Relaxed crystal structures

LiLa2IrO6 (P21/c), relaxed in r2SCAN:
{"group": "P2_1/n", "cell": {"a": 5.529, "b": 5.625, "c": 7.929, "beta": 91.25}, "sites": [["La", "4e", 0.509, 0.5504, 0.2456], ["Li", "2b", 0.5, 0, 0], ["Ir", "2c", 0, 0.5, 0], ["O", "4e", 0.1915, 0.2203, 0.9592], ["O", "4e", 0.2894, 0.6994, 0.9559], ["O", "4e", 0.4216, 0.9831, 0.2541]]}

NaLa2IrO6 (P21/c), relaxed in r2SCAN:
{"group": "P2_1/n", "cell": {"a": 5.588, "b": 5.924, "c": 8.084, "beta": 91.66}, "sites": [["La", "4e", 0.5148, 0.5663, 0.2443], ["Na", "2b", 0.5, 0, 0], ["Ir", "2c", 0, 0.5, 0], ["O", "4e", 0.1641, 0.2247, 0.9438], ["O", "4e", 0.2936, 0.6762, 0.9491], ["O", "4e", 0.3968, 0.9605, 0.2637]]}

K2LaIrO6 (Fm-3m), relaxed in r2SCAN:
{"group": "Fm-3m", "cell": {"a": 8.516}, "sites": [["K", "8c", 0.25, 0.25, 0.25], ["La", "4a", 0, 0, 0], ["Ir", "4b", 0.5, 0.5, 0.5], ["O", "24e", 0.278, 0, 0]]}

RbLaIrO6 (F-43m), relaxed in PBE:
{"group": "F-43m", "cell": {"a": 8.557}, "sites": [["Rb", "4c", 0.25, 0.25, 0.25], ["La", "4a", 0, 0, 0], ["Ir", "4b", 0.5, 0.5, 0.5], ["O", "24f", 0.2807, 0, 0]]}

CsLaIrO6 (F-43m), relaxed in PBE:
{"group": "F-43m", "cell": {"a": 8.61}, "sites": [["Cs", "4c", 0.25, 0.25, 0.25], ["La", "4a", 0, 0, 0], ["Ir", "4b", 0.5, 0.5, 0.5], ["O", "24f", 0.2814, 0, 0]]}

CsLaIrO6 (P312), relaxed in PBE:
{"group": "P312", "cell": {"a": 5.855, "c": 6.512}, "sites": [["Cs", "1a", 0, 0, 0], ["La", "1d", "1/3", "2/3", 0.5], ["Ir", "1f", "2/3", "1/3", 0.5], ["O", "6l", 0.4113, 0.3506, 0.334]]}

Rb3La2Ir2O12 (P-4m2), relaxed in r2SCAN:
{"group": "P-4m2", "cell": {"a": 6.031, "c": 8.56}, "sites": [["Rb", "1b", 0.5, 0.5, 0], ["Rb", "1c", 0.5, 0.5, 0.5], ["Rb", "1d", 0, 0, 0.5], ["Ir", "2g", 0, 0.5, 0.257], ["La", "2g", 0, 0.5, 0.7624], ["O", "2g", 0, 0.5, 0.0392], ["O", "2g", 0, 0.5, 0.4777], ["O", "8l", 0.2226, 0.282, 0.2578]]}

K3La2Ir2O12 (P-4), relaxed in r2SCAN:
{"group": "P-4", "cell": {"a": 5.99, "c": 8.506}, "sites": [["K", "1c", 0.5, 0.5, 0], ["K", "1d", 0.5, 0.5, 0.5], ["K", "1b", 0, 0, 0.5], ["Ir", "2g", 0, 0.5, 0.2616], ["La", "2g", 0, 0.5, 0.7643], ["O", "2g", 0, 0.5, 0.0425], ["O", "2g", 0, 0.5, 0.4824], ["O", "4h", 0.2319, 0.2868, 0.2626], ["O", "4h", 0.2162, 0.7234, 0.2625]]}

CsLaIrO6 (P312), relaxed in r2SCAN:
{"group": "P312", "cell": {"a": 5.818, "c": 6.403}, "sites": [["Cs", "1a", 0, 0, 0], ["La", "1d", "1/3", "2/3", 0.5], ["Ir", "1f", "2/3", "1/3", 0.5], ["O", "6l", 0.4111, 0.3485, 0.3327]]}
